Relaxed point defects in Sr6ScAlB6O18 (R-3)

Each is one defect in a periodic cell, named by the atoms that it adds and removes. Nearby atoms may have rearranged, and its site needn't be the most stable one. Unless it was free, the lattice is the bulk crystal's, which may come from another functional.

O in place of one Sc atom (Al4B24O73Sc3Sr24, charge +1), loosely relaxed in r2SCAN:
128
Lattice="-6.0199 -10.4267 0 6.0199 -10.4267 0 0 -6.9512 12.0021" pbc="T T T"
O -0.351 -20.302 0.166
Sr 0.611 -16.958 0.231
Sr -3.08 -12.772 0.212
Sr 2.411 -11.929 0.317
O -1.158 -15.059 0.467
O 1.554 -14.362 0.451
O -0.402 -12.372 0.489
B 0.452 -8.931 0.847
B -1.886 -6.347 0.849
B 1.442 -5.575 0.828
O 4.694 -10.438 0.983
O 1.493 -9.73 1.257
O -3.089 -6.791 1.31
O 1.651 -4.294 1.262
Al -0.018 -13.927 1.479
O 4.569 -12.821 1.469
O 0.742 -19.027 1.589
O -5.285 -11.73 1.566
O -3.086 -10.705 1.639
O -1.467 -18.154 1.687
O -0.581 -8.596 1.723
O 1.664 -6.658 1.68
O -1.047 -5.618 1.698
B 5.29 -11.708 1.923
B -4.279 -10.981 2.233
B -0.4 -18.77 2.296
O 0.39 -15.484 2.508
O -1.544 -13.479 2.513
O 1.172 -12.82 2.506
Sr -2.361 -15.924 2.709
Sr 2.932 -14.934 2.729
Sr -0.617 -10.897 2.719
Sc 0.01 -6.978 2.982
O 4.986 -11.313 3.249
Sr 3.083 -9.42 3.266
Sr -3.593 -8.351 3.324
Sr 0.586 -3.182 3.341
O -0.455 -19.128 3.615
O -4.462 -10.737 3.566
B 0.459 -15.836 3.844
B -1.908 -13.343 3.834
B 1.453 -12.56 3.835
O 1.491 -16.614 4.297
O -3.128 -13.798 4.266
O 1.645 -11.277 4.265
O 1.095 -8.275 4.256
O -1.63 -7.218 4.315
O 0.579 -5.42 4.319
Al -0.023 -20.801 4.522
O -2.902 -17.487 4.675
O -0.593 -15.491 4.691
O 4.57 -14.622 4.684
O 1.662 -13.633 4.698
O -1.094 -12.612 4.697
O -1.657 -9.582 4.73
B 1.909 -7.526 5.108
B -0.479 -5.05 5.148
B -1.45 -8.302 5.171
O 0.314 -22.423 5.483
O -1.602 -20.46 5.507
O 1.095 -19.7 5.562
Sr -3.121 -11.503 5.701
Sr -0.59 -17.757 5.777
Sr 3.616 -12.482 5.764
Sc -0.009 -13.917 5.987
Sr -3.636 -15.368 6.246
Sr 0.58 -10.019 6.237
Sr 3.063 -16.351 6.282
O 1.54 -7.392 6.427
O -1.192 -8.059 6.509
O -0.457 -5.411 6.477
B 0.411 -22.805 6.814
B -1.933 -20.301 6.842
B 1.389 -19.513 6.884
O -4.587 -13.19 7.223
O 1.059 -15.23 7.297
O -1.663 -14.205 7.29
O 0.594 -12.333 7.271
O 2.881 -10.336 7.298
O 1.679 -18.259 7.362
Al 0.036 -6.933 7.474
O -0.62 -22.477 7.693
O 1.583 -20.636 7.689
O -1.086 -19.583 7.683
O -1.637 -16.559 7.721
O 3.093 -14.037 7.721
O -1.488 -11.224 7.656
B -0.465 -12.013 8.114
B -1.446 -15.277 8.155
B 1.883 -14.506 8.154
O -4.821 -16.193 8.422
O 0.451 -8.47 8.455
Sr -2.435 -9.202 8.569
Sr -0.564 -24.763 8.718
Sr -3.06 -18.394 8.707
O 4.642 -16.909 8.686
Sc -0.067 -20.889 9.009
Sr -2.963 -12.929 9.233
Sr 0.568 -16.984 9.31
Sr 2.301 -11.88 9.256
O -0.401 -12.365 9.447
O -1.175 -15.031 9.486
O 1.521 -14.374 9.483
B -4.467 -16.035 9.767
B 0.314 -8.673 9.797
B 4.305 -17.484 9.878
O 1.062 -22.167 10.267
O -1.755 -21.164 10.306
O 0.593 -19.321 10.308
O -4.398 -14.741 10.263
O 3.071 -17.345 10.426
O 1.111 -9.56 10.444
O -0.892 -8.152 10.387
O -4.127 -17.119 10.499
Al -0.033 -13.918 10.497
O -1.682 -23.533 10.7
O 3.107 -20.983 10.673
O -1.423 -18.103 10.725
B 1.892 -21.441 11.115
B -1.5 -22.248 11.157
B -0.443 -18.943 11.166
O 5.17 -15.95 11.371
O 0.378 -15.475 11.53
O -1.545 -13.448 11.521
O 1.146 -12.781 11.5
Sr 2.864 -14.931 11.683
Sr -0.606 -10.842 11.68
Sr -2.438 -15.951 11.765

O in place of one Sc atom (Al4B24O73Sc3Sr24, charge -1), loosely relaxed in r2SCAN:
128
Lattice="-6.0199 -10.4267 0 6.0199 -10.4267 0 0 -6.9512 12.0021" pbc="T T T"
Sr -3.043 -12.746 0.217
O 5.509 -10.227 0.236
Sr 0.592 -16.946 0.262
Sr 2.34 -11.925 0.256
O 1.527 -14.362 0.448
O -1.166 -15.033 0.466
O -0.389 -12.353 0.476
B 0.447 -8.893 0.837
B -1.854 -6.302 0.829
B 1.463 -5.601 0.808
O 4.295 -10.608 1.26
O 1.444 -9.731 1.262
O -3.061 -6.712 1.296
O 1.708 -4.335 1.25
Al -0.021 -13.906 1.48
O -4.9 -11.933 1.51
O 0.802 -18.847 1.589
O 4.36 -13 1.619
O -1.484 -18.1 1.699
O -2.929 -10.565 1.749
O -0.582 -8.53 1.705
O 1.666 -6.69 1.661
O -1.004 -5.58 1.675
B 4.649 -11.76 2.08
B -0.38 -18.767 2.224
B -4.141 -11.06 2.217
O 0.386 -15.445 2.519
O -1.542 -13.454 2.509
O 1.159 -12.793 2.505
Sr -2.361 -15.925 2.679
Sr 2.94 -14.935 2.713
Sr -0.591 -10.839 2.718
Sc 0.005 -6.934 2.973
Sr 3.088 -9.333 3.23
Sr -3.626 -8.381 3.304
Sr 0.579 -3.091 3.266
O 4.862 -11.505 3.405
O -0.491 -19.26 3.534
O -4.482 -10.783 3.545
B 0.45 -15.816 3.846
B -1.909 -13.317 3.829
B 1.451 -12.534 3.831
O 1.084 -8.241 4.247
O 1.469 -16.609 4.301
O -3.124 -13.77 4.266
O 1.651 -11.252 4.261
O -1.637 -7.205 4.305
O 0.581 -5.375 4.312
Al -0.03 -20.816 4.481
O -2.907 -17.461 4.664
O -0.601 -15.473 4.696
O 4.544 -14.627 4.7
O 1.66 -13.607 4.697
O -1.091 -12.589 4.695
O -1.628 -9.563 4.76
B 1.9 -7.498 5.098
B -1.448 -8.272 5.178
B -0.47 -5.015 5.152
O 0.33 -22.412 5.502
O -1.594 -20.433 5.513
O 1.097 -19.704 5.534
Sr -0.595 -17.777 5.714
Sr 3.645 -12.458 5.733
Sr -3.125 -11.47 5.696
Sc -0.007 -13.893 5.984
Sr -3.632 -15.338 6.224
Sr 0.582 -9.98 6.243
Sr 3.07 -16.329 6.262
O 1.54 -7.357 6.414
O -1.205 -8.003 6.516
O -0.434 -5.376 6.488
B 0.426 -22.798 6.826
B -1.93 -20.29 6.843
B 1.382 -19.499 6.857
O -4.562 -13.169 7.244
O 1.644 -18.23 7.312
O 1.075 -15.2 7.283
O -1.661 -14.189 7.283
O 0.579 -12.299 7.26
O 2.886 -10.332 7.295
Al 0.042 -6.905 7.516
O -0.612 -22.48 7.701
O 1.582 -20.605 7.681
O -1.086 -19.572 7.686
O -1.599 -16.545 7.692
O 3.115 -14.024 7.708
O -1.489 -11.17 7.687
B -1.428 -15.266 8.141
B 1.907 -14.491 8.145
B -0.468 -11.971 8.12
O -4.756 -16.176 8.415
O 0.512 -8.47 8.42
Sr 3.535 -19.486 8.618
Sr -0.549 -24.77 8.734
Sr -3.043 -18.364 8.709
O 4.727 -16.9 8.772
Sc -0.061 -20.89 9
Sr 0.608 -16.97 9.306
Sr -2.942 -12.911 9.254
Sr 2.301 -11.862 9.265
O -0.387 -12.353 9.443
O -1.155 -15.021 9.471
O 1.551 -14.372 9.474
B 0.347 -8.773 9.745
B -4.444 -16.027 9.775
B 4.43 -17.435 10.068
O 1.063 -22.165 10.255
O -1.734 -21.178 10.288
O 0.57 -19.319 10.282
O 3.036 -17.522 10.333
O -4.429 -14.733 10.282
O 1.208 -9.649 10.346
O -0.857 -8.364 10.352
O -4.082 -17.107 10.498
Al -0.006 -13.908 10.495
O -1.676 -23.54 10.722
O 3.112 -21.019 10.693
O -1.41 -18.065 10.724
B 1.89 -21.456 11.122
B -1.495 -22.247 11.157
B -0.448 -18.924 11.153
O 5.033 -16.492 11.17
O 0.408 -15.455 11.517
O -1.521 -13.439 11.506
O 1.155 -12.78 11.483
Sr 2.962 -15.015 11.72
Sr -0.559 -10.739 11.707
Sr -2.492 -15.912 11.831

O in place of one Sc atom (Al4B24O73Sc3Sr24, charge -3, atomic moments summing to 1.7 μB), loosely relaxed in r2SCAN:
128
Lattice="-6.0199 -10.4267 0 6.0199 -10.4267 0 0 -6.9512 12.0021" pbc="T T T"
Sr 0.518 -17.006 0.232
Sr -2.976 -12.755 0.207
Sr 2.458 -11.918 0.193
O 5.313 -9.74 0.195
O -1.159 -14.975 0.498
O 1.526 -14.371 0.482
O -0.354 -12.343 0.487
B 0.423 -8.895 0.815
B -1.869 -6.339 0.82
B 1.504 -5.637 0.819
O 1.383 -9.749 1.262
O -3.095 -6.743 1.255
O 1.755 -4.371 1.26
Al 0.005 -13.894 1.501
O -4.795 -11.996 1.495
O 0.753 -18.944 1.557
O 3.913 -10.807 1.625
O -2.901 -10.53 1.734
O -0.607 -8.517 1.683
O 1.686 -6.713 1.691
O -1.031 -5.645 1.694
O 4.388 -13.145 1.783
O -1.452 -18.013 1.851
B -4.092 -11.089 2.196
B -0.394 -18.804 2.265
B 4.451 -11.854 2.277
O 0.382 -15.445 2.537
O -1.524 -13.431 2.543
O 1.171 -12.802 2.534
Sr -2.37 -15.893 2.73
Sr 2.937 -14.961 2.71
Sr -0.554 -10.852 2.692
Sc 0.017 -6.956 2.958
Sr 0.596 -3.07 3.249
Sr 3.072 -9.375 3.294
Sr -3.615 -8.425 3.262
O -4.444 -10.816 3.53
O -0.461 -19.33 3.557
O 4.925 -11.654 3.576
B 0.448 -15.847 3.851
B -1.885 -13.311 3.866
B 1.467 -12.554 3.855
O 1.45 -16.671 4.283
O -3.09 -13.781 4.315
O 1.666 -11.278 4.306
O 1.078 -8.24 4.283
O -1.641 -7.246 4.26
O 0.598 -5.378 4.269
Al 0.013 -20.874 4.497
O -2.912 -17.454 4.712
O -0.584 -15.497 4.722
O 4.544 -14.663 4.691
O 1.682 -13.633 4.715
O -1.058 -12.595 4.728
O -1.611 -9.616 4.661
B -1.409 -8.335 5.1
B 1.901 -7.508 5.136
B -0.454 -5.037 5.118
O 0.441 -22.412 5.546
O 1.166 -19.74 5.541
O -1.536 -20.44 5.557
Sr -0.581 -17.816 5.734
Sr 3.682 -12.466 5.731
Sr -3.067 -11.438 5.725
Sc 0.015 -13.914 5.997
Sr 3.092 -16.381 6.244
Sr -3.671 -15.36 6.273
Sr 0.595 -10.016 6.254
O -1.114 -8.109 6.418
O -0.39 -5.407 6.44
O 1.553 -7.389 6.46
B 0.493 -22.764 6.87
B -1.894 -20.305 6.878
B 1.441 -19.493 6.866
O 1.615 -18.207 7.291
O 1.099 -15.218 7.265
O -1.66 -14.191 7.274
O -4.517 -13.151 7.31
O 0.607 -12.33 7.276
O 2.917 -10.357 7.304
Al -0.004 -6.97 7.496
O -0.565 -22.408 7.704
O 1.663 -20.573 7.718
O -1.078 -19.561 7.726
O -1.654 -16.542 7.694
O 3.124 -14.021 7.687
O -1.443 -11.175 7.689
B -1.448 -15.266 8.139
B 1.92 -14.491 8.132
B -0.433 -11.981 8.137
O 4.392 -17.078 8.375
O -4.933 -16.217 8.468
O 0.449 -8.519 8.456
Sr -0.52 -24.681 8.704
Sr 3.664 -19.445 8.745
Sr -3.089 -18.419 8.741
Sc 0.004 -20.847 9.024
Sr 0.574 -16.958 9.276
Sr -2.91 -12.887 9.303
Sr 2.368 -11.899 9.297
O 1.545 -14.361 9.449
O -1.15 -15.013 9.459
O -0.362 -12.357 9.459
B 4.017 -16.735 9.672
B -4.506 -16.044 9.798
B 0.393 -8.961 9.79
O 2.883 -17.311 10.218
O 1.476 -9.714 10.244
O 1.052 -22.18 10.29
O -1.662 -21.102 10.299
O 0.619 -19.289 10.295
O 4.69 -15.742 10.279
O -4.39 -14.732 10.258
O -4.057 -17.104 10.495
Al 0.025 -13.911 10.498
O -0.744 -8.817 10.493
O 3.119 -21.086 10.739
O -1.37 -18.057 10.733
O -1.715 -23.441 10.759
B -1.476 -22.171 11.182
B 1.892 -21.49 11.165
B -0.401 -18.906 11.169
O 0.4 -15.457 11.498
O -1.508 -13.461 11.505
O 1.176 -12.811 11.505
Sr -2.469 -15.914 11.769
Sr -0.482 -10.76 11.798
Sr 3.084 -15.105 11.85

O in place of one Sc atom (Al4B24O73Sc3Sr24, charge -2, atomic moments summing to 0.9 μB), loosely relaxed in r2SCAN:
128
Lattice="-6.0199 -10.4267 0 6.0199 -10.4267 0 0 -6.9512 12.0021" pbc="T T T"
Sr -3.012 -12.753 0.224
Sr 0.562 -17.028 0.251
Sr 2.405 -11.894 0.296
O -1.148 -15.05 0.471
O 1.55 -14.362 0.477
O -0.384 -12.379 0.475
B 0.399 -8.888 0.828
B -1.877 -6.325 0.812
B 1.464 -5.605 0.801
O 1.363 -9.744 1.266
O -3.087 -6.751 1.27
O 1.719 -4.345 1.25
Al -0.004 -13.927 1.49
O -4.851 -11.969 1.484
O 4.027 -10.727 1.529
O 0.747 -18.978 1.598
O 1.659 -6.701 1.647
O -2.923 -10.552 1.735
O -0.633 -8.513 1.685
O -1.029 -5.611 1.663
O -1.484 -18.086 1.811
O 4.352 -13.091 1.76
B 4.469 -11.781 2.229
B -4.131 -11.08 2.196
B -0.412 -18.833 2.278
O 0.387 -15.471 2.533
O -1.542 -13.472 2.516
O 1.141 -12.808 2.53
Sr -2.378 -15.931 2.7
Sr 2.935 -14.951 2.72
Sr -0.588 -10.857 2.691
Sc 0.003 -6.944 2.954
Sr 3.079 -9.402 3.268
Sr -3.626 -8.425 3.277
Sr 0.561 -3.058 3.26
O -4.471 -10.82 3.536
O -0.484 -19.311 3.588
O 4.887 -11.615 3.559
B -1.901 -13.337 3.84
B 0.45 -15.856 3.855
B 1.443 -12.557 3.851
O 1.073 -8.24 4.249
O 1.458 -16.663 4.31
O -3.112 -13.79 4.287
O 1.639 -11.278 4.295
O -1.644 -7.242 4.268
O 0.574 -5.377 4.279
Al -0.018 -20.87 4.504
O -2.913 -17.456 4.684
O -0.594 -15.505 4.713
O 4.527 -14.654 4.706
O 1.669 -13.632 4.712
O -1.072 -12.616 4.701
O -1.628 -9.615 4.673
B -1.425 -8.333 5.107
B 1.9 -7.514 5.101
B -0.477 -5.036 5.126
O 0.399 -22.414 5.555
O -1.571 -20.449 5.577
O 1.135 -19.736 5.555
Sr -0.594 -17.821 5.727
Sr 3.666 -12.464 5.727
Sr -3.1 -11.481 5.693
Sc 0.003 -13.923 5.985
Sr -3.653 -15.357 6.241
Sr 0.597 -10.007 6.242
Sr 3.096 -16.393 6.285
O -1.144 -8.104 6.434
O 1.552 -7.403 6.427
O -0.421 -5.42 6.452
B 0.464 -22.791 6.872
B -1.913 -20.308 6.898
B 1.416 -19.522 6.877
O 1.656 -18.252 7.339
O 1.093 -15.224 7.288
O -1.659 -14.201 7.279
O -4.549 -13.19 7.297
O 0.596 -12.324 7.263
O 2.896 -10.338 7.348
Al 0.016 -6.965 7.46
O -0.584 -22.455 7.729
O 1.626 -20.62 7.711
O -1.074 -19.579 7.738
O -1.622 -16.556 7.699
O 3.121 -14.025 7.708
O -1.462 -11.173 7.667
B -1.432 -15.275 8.141
B 1.915 -14.495 8.147
B -0.451 -11.983 8.114
O -4.851 -16.207 8.408
O 0.476 -8.491 8.443
O 4.532 -17.095 8.522
Sr 3.602 -19.505 8.646
Sr -0.549 -24.752 8.673
Sr -3.053 -18.389 8.718
Sc -0.026 -20.88 9.036
Sr 0.629 -16.955 9.324
Sr -2.93 -12.897 9.267
Sr 2.3 -11.873 9.301
O -0.384 -12.352 9.437
O -1.139 -15.022 9.462
O 1.551 -14.362 9.471
B -4.459 -16.031 9.746
B 0.344 -8.689 9.799
B 4.415 -17.325 9.944
O -4.346 -14.731 10.223
O 1.095 -22.156 10.285
O -1.719 -21.161 10.301
O 0.609 -19.299 10.293
O 3.086 -17.337 10.413
O 5.216 -16.094 10.417
O 1.185 -9.587 10.4
O -0.818 -8.174 10.417
O -4.073 -17.108 10.465
Al -0.007 -13.896 10.495
O -1.711 -23.521 10.717
O 3.142 -20.996 10.724
O -1.384 -18.066 10.727
B -1.494 -22.245 11.164
B 1.92 -21.447 11.158
B -0.42 -18.922 11.161
O 0.386 -15.442 11.509
O -1.539 -13.447 11.49
O 1.133 -12.762 11.481
O -0.688 -26.235 11.726
Sr -2.483 -15.929 11.784
Sr 2.954 -15.079 11.781
Sr -0.536 -10.655 11.815

O in place of one Sc atom (Al4B24O73Sc3Sr24, charge -4, atomic moments summing to 0.8 μB), relaxed in r2SCAN:
128
Lattice="-6.0199 -10.4267 0 6.0199 -10.4267 0 0 -6.9512 12.0021" pbc="T T T"
Sr 0.46 -17.292 0.097
Sr -2.974 -12.777 0.213
Sr 2.475 -11.922 0.164
O -1.079 -15.062 0.505
O 1.558 -14.322 0.468
O -0.363 -12.37 0.454
B 0.373 -8.93 0.786
B -1.886 -6.33 0.789
B 1.486 -5.642 0.811
O 1.143 -19.406 1.074
O 1.335 -9.793 1.205
O -3.111 -6.711 1.222
O 1.777 -4.379 1.227
Al 0.047 -13.877 1.499
O -4.825 -12.014 1.468
O 4.021 -10.84 1.49
O -1.796 -18.323 1.737
O 4.412 -13.188 1.729
O -0.641 -8.544 1.664
O 1.645 -6.711 1.683
O -1.023 -5.655 1.657
O -2.858 -10.666 1.77
B 4.475 -11.88 2.196
B -4.117 -11.111 2.179
O 0.309 -17.63 2.445
B -0.664 -18.555 2.484
O -1.549 -13.434 2.495
O 1.197 -12.679 2.506
Sr -2.266 -15.977 2.65
O 0.484 -15.174 2.676
Sr 2.945 -14.964 2.7
Sr -0.591 -10.858 2.7
Sc -0.008 -6.976 2.933
Sr 3.001 -9.526 3.19
Sr -3.741 -8.366 3.179
Sr 0.572 -3.105 3.216
O -0.626 -19.465 3.527
O 4.858 -11.713 3.545
O -4.495 -10.827 3.508
B -1.916 -13.337 3.815
B 1.449 -12.497 3.847
B 0.519 -15.749 3.905
O 1.067 -8.263 4.232
O -1.675 -7.28 4.235
O -3.117 -13.822 4.257
O 1.596 -11.232 4.343
O 0.572 -5.406 4.251
O 1.58 -16.459 4.404
Al -0.055 -20.924 4.464
O -2.907 -17.489 4.661
O -0.601 -15.533 4.743
O 4.541 -14.667 4.707
O 1.661 -13.569 4.707
O -1.098 -12.624 4.695
O -1.634 -9.637 4.697
B -1.457 -8.345 5.097
B 1.907 -7.55 5.078
B -0.459 -5.048 5.111
O 0.398 -22.451 5.534
O 1.111 -19.755 5.523
O -1.563 -20.514 5.579
Sr -0.574 -17.838 5.67
Sr 3.662 -12.495 5.732
Sr -3.106 -11.457 5.683
Sc 0.001 -13.917 5.971
Sr -3.648 -15.39 6.214
Sr 3.109 -16.379 6.278
Sr 0.574 -10.004 6.261
O -1.162 -8.082 6.423
O 1.554 -7.44 6.408
O -0.374 -5.426 6.433
B 1.419 -19.518 6.845
B 0.472 -22.819 6.856
B -1.903 -20.346 6.893
O -1.678 -14.206 7.246
O 1.619 -18.234 7.278
O 1.083 -15.217 7.274
O -4.527 -13.198 7.276
O 0.598 -12.328 7.262
O 2.907 -10.375 7.345
Al 0.016 -6.988 7.475
O -0.566 -22.474 7.721
O 1.657 -20.598 7.694
O -1.068 -19.603 7.727
O -1.641 -16.565 7.664
O 3.123 -14.045 7.707
O -1.456 -11.169 7.675
B -1.453 -15.281 8.105
B 1.905 -14.501 8.135
B -0.442 -11.976 8.118
O -4.865 -16.264 8.401
O 0.453 -8.537 8.436
O 4.488 -17.01 8.457
Sr -0.545 -24.798 8.703
Sr 3.653 -19.416 8.72
Sr -3.078 -18.447 8.729
Sc 0.014 -20.894 9.031
Sr 0.545 -16.979 9.263
Sr -2.919 -12.89 9.268
Sr 2.368 -11.905 9.317
O -1.152 -15.022 9.42
O -0.372 -12.354 9.439
O 1.533 -14.367 9.453
B -4.455 -16.082 9.73
B 4.118 -16.737 9.785
B 0.4 -8.964 9.776
O 2.903 -17.273 10.212
O -4.316 -14.766 10.152
O 1.469 -9.73 10.235
O 1.052 -22.217 10.309
O -1.637 -21.139 10.33
O 0.618 -19.303 10.266
O -4.066 -17.142 10.457
O 4.814 -15.827 10.496
Al -0.017 -13.918 10.475
O -0.739 -8.797 10.473
O -1.739 -23.478 10.747
O 3.117 -21.094 10.692
O -1.383 -18.08 10.707
B -0.411 -18.927 11.14
B -1.443 -22.223 11.196
B 1.903 -21.506 11.165
O 0.343 -15.471 11.475
O -1.528 -13.459 11.473
O 1.15 -12.827 11.494
Sr 2.917 -15.08 11.732
Sr -2.566 -15.935 11.84
Sr -0.496 -10.759 11.767

O in place of one Al atom (Al3B24O73Sc4Sr24, charge +1, atomic moments summing to 1.7 μB), loosely relaxed in r2SCAN:
128
Lattice="-6.0199 -10.4267 0 6.0199 -10.4267 0 0 -6.9512 12.0021" pbc="T T T"
Sr 0.617 -16.933 0.213
Sr -2.915 -12.94 0.222
Sr 2.329 -11.877 0.213
O -1.149 -15.037 0.476
O 1.549 -14.366 0.458
O -0.368 -12.353 0.462
B 0.435 -8.903 0.841
B -1.905 -6.372 0.848
B 1.452 -5.602 0.854
O 0.561 -19.25 1.274
O -4.904 -11.708 1.297
O 4.356 -10.751 1.315
O 1.449 -9.723 1.255
O -3.111 -6.863 1.269
O 1.647 -4.311 1.27
Al 0.016 -13.922 1.496
O -2.828 -10.52 1.543
O -1.511 -18.085 1.565
O 4.387 -13.124 1.618
O -0.585 -8.537 1.708
O 1.667 -6.67 1.71
O -1.086 -5.654 1.706
B -0.459 -18.784 2.087
B 4.476 -11.859 2.126
B -3.965 -11.063 2.065
O 0.396 -15.494 2.514
O -1.544 -13.467 2.488
O 1.182 -12.818 2.51
Sr -2.362 -15.936 2.734
Sr -0.523 -10.84 2.746
Sr 2.956 -14.945 2.765
Sc 0.007 -6.946 3.005
Sr -3.708 -8.398 3.242
Sr 3.117 -9.42 3.259
Sr 0.628 -3.021 3.254
O -0.381 -18.889 3.432
O -4.001 -11.047 3.42
O 4.57 -11.764 3.481
B 0.479 -15.877 3.844
B -1.878 -13.358 3.823
B 1.448 -12.557 3.844
O 1.526 -16.644 4.274
O -3.076 -13.827 4.287
O 1.592 -11.271 4.279
O 1.087 -8.251 4.281
O -1.68 -7.244 4.28
O 0.571 -5.326 4.268
O -2.96 -17.373 4.689
O -0.558 -15.534 4.707
O 1.698 -13.625 4.706
O -1.019 -12.655 4.665
O -1.651 -9.599 4.721
O 4.596 -14.531 4.77
B -1.451 -8.31 5.143
B 1.902 -7.516 5.136
B -0.431 -4.964 5.158
O 0.109 -20.977 5.378
O 0.692 -22.292 5.603
O -2.205 -20.04 5.595
O 1.105 -19.905 5.56
Sr -0.697 -17.853 5.713
Sr 3.585 -12.371 5.776
Sr -2.863 -11.521 5.76
Sc 0.037 -13.952 5.984
Sr 3.114 -16.324 6.24
Sr -3.633 -15.388 6.229
Sr 0.645 -9.969 6.267
O -1.153 -8.06 6.471
O 1.554 -7.425 6.48
O -0.357 -5.388 6.474
B -2.129 -20.16 6.942
B 0.545 -22.766 6.985
B 1.423 -19.602 6.955
O 1.674 -18.312 7.183
O 1.103 -15.244 7.292
O -1.662 -14.174 7.27
O -4.531 -13.231 7.286
O 0.604 -12.338 7.265
Al 0.005 -6.955 7.489
O 2.838 -10.338 7.568
O -0.568 -22.443 7.675
O -1.112 -19.569 7.693
O -1.67 -16.535 7.709
O 3.112 -14.007 7.729
O -1.412 -11.128 7.731
O 1.641 -20.659 7.769
B -1.465 -15.249 8.132
B -0.412 -11.972 8.135
B 1.912 -14.503 8.152
O 4.47 -16.919 8.506
O -4.86 -16.276 8.525
O 0.367 -8.502 8.546
Sr -0.605 -24.779 8.727
Sr 3.698 -19.411 8.743
Sr -3.122 -18.36 8.804
Sc -0.084 -20.853 9.053
Sr 0.554 -16.96 9.224
Sr -2.912 -12.861 9.27
Sr 2.321 -11.925 9.328
O -1.176 -15.003 9.463
O 1.533 -14.392 9.479
O -0.353 -12.358 9.463
B 4.096 -16.811 9.832
B -4.575 -16.005 9.849
B 0.434 -8.889 9.871
O 2.88 -17.287 10.244
O 1.063 -22.155 10.273
O -1.697 -21.168 10.311
O 0.567 -19.265 10.263
O -4.369 -14.719 10.262
O 1.439 -9.701 10.316
Al -0.005 -13.915 10.494
O -1.657 -23.524 10.717
O 3.112 -20.98 10.691
O -1.468 -18.098 10.72
O -4.366 -17.067 10.727
O 4.912 -16.1 10.708
O -0.609 -8.54 10.729
B 1.902 -21.44 11.131
B -0.455 -18.908 11.148
B -1.459 -22.252 11.163
O 0.347 -15.482 11.509
O -1.543 -13.436 11.514
O 1.162 -12.814 11.525
Sr -2.34 -15.882 11.685
Sr 2.889 -14.958 11.708
Sr -0.568 -10.887 11.707
Sc 6.006 -17.371 11.993

O in place of one Al atom (Al3B24O73Sc4Sr24, charge -1), loosely relaxed in r2SCAN:
128
Lattice="-6.0199 -10.4267 0 6.0199 -10.4267 0 0 -6.9512 12.0021" pbc="T T T"
Sc -0.008 -20.859 0.088
Sr 0.59 -16.957 0.225
Sr -2.927 -12.889 0.232
Sr 2.369 -11.89 0.214
O 1.547 -14.36 0.448
O -1.14 -15.043 0.468
O -0.37 -12.361 0.454
B 0.447 -8.907 0.833
B -1.914 -6.382 0.839
B 1.454 -5.586 0.845
O 1.456 -9.735 1.234
O 0.547 -19.229 1.271
O -4.863 -11.698 1.298
O 4.339 -10.783 1.304
O -3.121 -6.871 1.25
O 1.647 -4.296 1.252
O -1.532 -18.07 1.531
Al 0.018 -13.926 1.495
O -2.796 -10.509 1.518
O 4.381 -13.155 1.579
O -0.561 -8.528 1.705
O 1.664 -6.651 1.705
O -1.093 -5.671 1.7
B -0.466 -18.712 2.112
B -3.889 -11.082 2.119
B 4.421 -11.907 2.157
O 0.412 -15.492 2.513
O -1.544 -13.488 2.487
O 1.171 -12.81 2.508
Sr -2.331 -15.973 2.719
Sr -0.574 -10.836 2.722
Sr 2.978 -14.91 2.766
Sc 0.014 -6.94 2.997
Sr -3.769 -8.463 3.233
Sr -5.407 -13.32 3.252
Sr 3.214 -9.458 3.263
O -0.317 -18.756 3.446
O 4.446 -11.754 3.496
O -3.982 -11.156 3.459
B 0.513 -15.883 3.841
B -1.884 -13.379 3.82
B 1.435 -12.539 3.841
O 1.583 -16.612 4.273
O -3.067 -13.867 4.292
O 1.554 -11.254 4.279
O 1.116 -8.24 4.264
O -1.674 -7.26 4.269
O 0.557 -5.299 4.252
O -2.964 -17.324 4.703
O -0.524 -15.546 4.71
O 1.693 -13.603 4.708
O -1.024 -12.673 4.662
O -1.611 -9.608 4.735
O 4.565 -14.547 4.79
B -1.441 -8.315 5.139
B 1.917 -7.51 5.13
B -0.437 -4.955 5.151
O 0.099 -20.985 5.424
O 0.671 -22.309 5.645
O -2.194 -19.955 5.607
O 1.111 -19.931 5.587
Sr -0.7 -17.879 5.681
Sr 3.599 -12.33 5.735
Sr -2.884 -11.512 5.698
Sc 0.04 -13.954 5.97
Sr 3.122 -16.326 6.217
Sr -3.647 -15.389 6.226
Sr 0.669 -9.967 6.253
O -1.155 -8.051 6.47
O 1.55 -7.432 6.475
O -0.343 -5.386 6.469
B -2.149 -20.142 6.937
B 0.536 -22.777 7.018
B 1.425 -19.615 6.97
O 1.69 -18.324 7.19
O 1.108 -15.251 7.288
O -1.664 -14.181 7.264
O -4.542 -13.248 7.313
O 0.593 -12.34 7.256
Al 0.009 -6.955 7.487
O 2.837 -10.36 7.563
O -0.573 -22.457 7.716
O -1.122 -19.567 7.726
O -1.68 -16.538 7.714
O 3.115 -14.013 7.725
O -1.427 -11.135 7.718
O 1.635 -20.667 7.796
B -1.471 -15.253 8.13
B 1.914 -14.506 8.148
B -0.423 -11.973 8.124
O 4.474 -16.921 8.502
O -4.861 -16.281 8.524
O 0.363 -8.503 8.542
Sr -0.612 -24.797 8.739
Sr 3.709 -19.42 8.741
Sr -3.128 -18.371 8.808
Sc -0.104 -20.844 9.056
Sr 0.552 -16.957 9.237
Sr -2.91 -12.862 9.273
Sr 2.311 -11.915 9.327
O -1.175 -15.002 9.458
O 1.531 -14.39 9.472
O -0.359 -12.359 9.453
B 4.109 -16.814 9.836
B -4.581 -16.019 9.855
B 0.426 -8.879 9.875
O 2.885 -17.294 10.231
O 1.048 -22.167 10.275
O -1.709 -21.15 10.319
O 0.584 -19.27 10.266
O -4.376 -14.727 10.258
O 1.435 -9.691 10.315
Al -0.006 -13.913 10.496
O -1.675 -23.506 10.694
O 3.104 -21.003 10.669
O -1.443 -18.091 10.697
O -4.368 -17.081 10.721
O 4.917 -16.1 10.705
O -0.621 -8.535 10.719
B 1.892 -21.449 11.121
B -0.443 -18.908 11.143
B -1.47 -22.241 11.16
O 0.351 -15.481 11.501
O -1.546 -13.437 11.504
O 1.159 -12.811 11.517
Sr -2.361 -15.906 11.717
Sr 2.909 -14.962 11.725
Sr -0.567 -10.863 11.723
